Relaxed point defects in V2MoO8 (Cmm2)

Each is one defect in a periodic cell, named by the atoms that it adds and removes. Nearby atoms may have rearranged, and its site needn't be the most stable one. Unless it was free, the lattice is the bulk crystal's, which may come from another functional.

N in place of one O atom (Mo9NO71V18, atomic moments summing to 0.7 μB), loosely relaxed in r2SCAN+rVV10:
99
Lattice="-10.9223 0 0 -5.4611 -9.5722 0 0 0 12.1864" pbc="T T T"
V -5.483 -5.978 0
Mo -5.466 -9.565 0.083
V -7.296 -3.586 0.056
V -3.556 -3.574 0.056
Mo -7.296 -0.007 0.091
Mo -3.647 -0.009 0.09
O -10.911 -5.597 0.303
O -7.288 -5.582 0.35
O -3.611 -5.587 0.349
N -5.435 -3.926 0.296
O -12.629 -7.712 0.381
O -9.079 -7.712 0.38
O -5.386 -7.696 0.402
O -12.681 -4.036 0.356
O -9.124 -4.027 0.357
O -10.877 -1.866 0.393
O -7.348 -1.851 0.45
O -14.534 -9.517 0.492
O -7.235 -9.513 0.478
O -3.457 -1.851 0.46
O -5.421 -0.089 0.477
O -5.502 -5.963 2.447
O -7.272 -3.602 2.44
O -3.696 -3.605 2.439
O -12.633 -9.528 2.466
O -9.004 -9.527 2.466
O -12.776 -6.029 2.477
O -9.162 -6.027 2.473
O -10.947 -3.564 2.464
O -10.825 -0.028 2.462
V -12.801 -5.982 4.08
V -9.162 -5.982 4.077
V -5.52 -5.981 4.059
V -10.943 -3.592 4.069
V -7.297 -3.593 4.056
V -3.666 -3.593 4.056
Mo -12.595 -9.56 4.159
Mo -8.957 -9.558 4.159
Mo -10.777 -0.009 4.154
O -5.491 -7.707 4.438
O -10.967 -5.56 4.414
O -7.324 -5.575 4.396
O -3.689 -5.575 4.402
O -12.789 -3.997 4.386
O -9.131 -3.997 4.387
O -5.498 -3.997 4.408
O -7.332 -1.868 4.429
O -3.676 -1.868 4.43
O -12.762 -7.709 4.506
O -9.144 -7.709 4.503
O -10.968 -1.865 4.484
O -14.508 -9.571 4.553
O -7.227 -9.567 4.556
O -5.405 -0.018 4.563
O -16.297 -9.543 6.522
O -12.798 -5.981 6.54
O -9.164 -5.983 6.538
O -5.521 -6.013 6.535
O -10.963 -3.59 6.541
O -7.326 -3.571 6.531
O -3.672 -3.573 6.532
O -7.191 -0.026 6.52
O -3.547 -0.021 6.52
V -12.812 -5.984 8.149
V -9.174 -5.984 8.147
V -5.532 -5.983 8.144
V -7.316 -3.595 8.14
V -3.672 -3.596 8.14
Mo -16.264 -9.565 8.219
V -10.956 -3.592 8.15
Mo -7.161 -0.011 8.216
Mo -3.519 -0.009 8.216
O -12.794 -7.717 8.521
O -9.16 -7.716 8.523
O -10.978 -5.571 8.479
O -7.337 -5.568 8.469
O -3.698 -5.569 8.47
O -12.793 -3.994 8.489
O -9.147 -3.994 8.483
O -5.509 -3.994 8.473
O -10.993 -1.852 8.514
O -7.356 -1.865 8.539
O -3.707 -1.865 8.534
O -14.536 -9.563 8.615
O -7.256 -9.562 8.624
O -5.519 -7.703 8.559
O -5.434 0 8.62
O -12.778 -5.999 10.55
O -9.098 -5.995 10.552
O -5.48 -5.948 10.578
O -10.913 -3.571 10.559
O -7.235 -3.566 10.63
O -3.662 -3.555 10.631
O -10.896 -0.005 10.575
O -7.27 -0.025 10.584
O -3.629 -0.031 10.583
V -12.758 -5.992 12.16
V -9.126 -5.989 12.161
V -10.891 -3.592 12.169

N in place of one O atom (Mo9NO71V18, charge +2, atomic moments summing to 0.8 μB), loosely relaxed in r2SCAN+rVV10:
99
Lattice="-10.9223 0 0 -5.4611 -9.5722 0 0 0 12.1864" pbc="T T T"
V -12.831 -5.986 0.018
V -9.147 -5.982 0.024
Mo -10.776 -0.126 0.034
Mo -12.599 -9.553 0.073
Mo -8.906 -9.54 0.085
O -10.978 -5.567 0.288
O -12.783 -3.984 0.309
O -9.165 -3.962 0.306
O -12.739 -7.686 0.447
O -7.341 -5.511 0.443
O -3.699 -5.512 0.417
O -5.504 -3.903 0.368
O -11.024 -1.888 0.389
O -7.414 -1.831 0.351
O -3.546 -1.82 0.371
O -5.39 -0.024 0.393
O -14.549 -9.425 0.496
O -7.152 -9.35 0.481
O -9.178 -7.682 0.451
V -5.526 -5.789 0.872
O -16.295 -9.503 2.427
O -7.16 -0.013 2.431
O -3.479 -0.001 2.447
O -12.811 -5.989 2.49
O -9.166 -5.989 2.496
O -5.504 -6.03 2.522
O -10.958 -3.65 2.464
O -7.331 -3.552 2.47
O -3.681 -3.548 2.47
Mo -8.92 -9.567 4.141
V -12.813 -6.001 4.095
V -9.18 -6.001 4.1
V -10.956 -3.664 4.065
V -7.315 -3.563 4.075
V -3.673 -3.566 4.074
Mo -10.77 -0.091 4.118
Mo -7.118 -0.002 4.124
O -10.981 -5.595 4.424
O -7.298 -5.599 4.398
O -3.721 -5.57 4.408
O -12.79 -4.008 4.417
O -9.142 -4.02 4.425
O -5.509 -3.956 4.409
O -10.954 -1.875 4.39
O -14.514 -9.524 4.512
O -12.76 -7.718 4.477
O -9.165 -7.717 4.485
O -5.451 -7.666 4.479
V -5.527 -5.996 4.465
O -7.382 -1.847 4.471
O -3.612 -1.842 4.475
O -5.387 -0.027 4.486
O -7.187 -9.48 4.558
O -5.519 -5.91 6.382
O -12.839 -5.996 6.519
O -9.124 -5.999 6.52
O -10.962 -3.591 6.522
O -7.3 -3.567 6.543
O -3.704 -3.566 6.542
O -10.813 -0.032 6.459
O -7.106 -0.01 6.506
O -3.539 -0.001 6.508
V -5.525 -5.982 8.04
V -12.824 -5.994 8.128
V -9.158 -5.993 8.129
V -10.953 -3.629 8.128
V -3.675 -3.579 8.15
Mo -8.937 -9.567 8.199
V -7.309 -3.577 8.152
Mo -10.766 -0.049 8.154
Mo -7.106 0 8.198
O -5.466 -7.649 8.42
O -10.975 -5.583 8.445
O -14.505 -9.526 8.539
O -12.761 -7.705 8.521
O -9.146 -7.704 8.53
O -7.287 -5.594 8.457
O -3.732 -5.582 8.46
O -12.792 -4.014 8.465
O -9.137 -4.019 8.467
O -5.504 -4.017 8.498
O -10.952 -1.856 8.485
O -7.342 -1.848 8.544
O -3.652 -1.843 8.539
O -10.848 -9.568 8.641
O -7.196 -9.503 8.58
O -10.97 -3.585 10.524
O -10.78 -0.064 10.532
O -12.687 -9.515 10.573
O -8.919 -9.52 10.585
O -12.877 -6.014 10.599
O -9.081 -6.01 10.604
O -7.308 -3.609 10.554
O -3.697 -3.577 10.556
O -5.54 -6.845 11.039
N -5.491 -7.443 12.131
V -10.957 -3.655 12.128
V -7.336 -3.565 12.159
V -3.653 -3.564 12.161
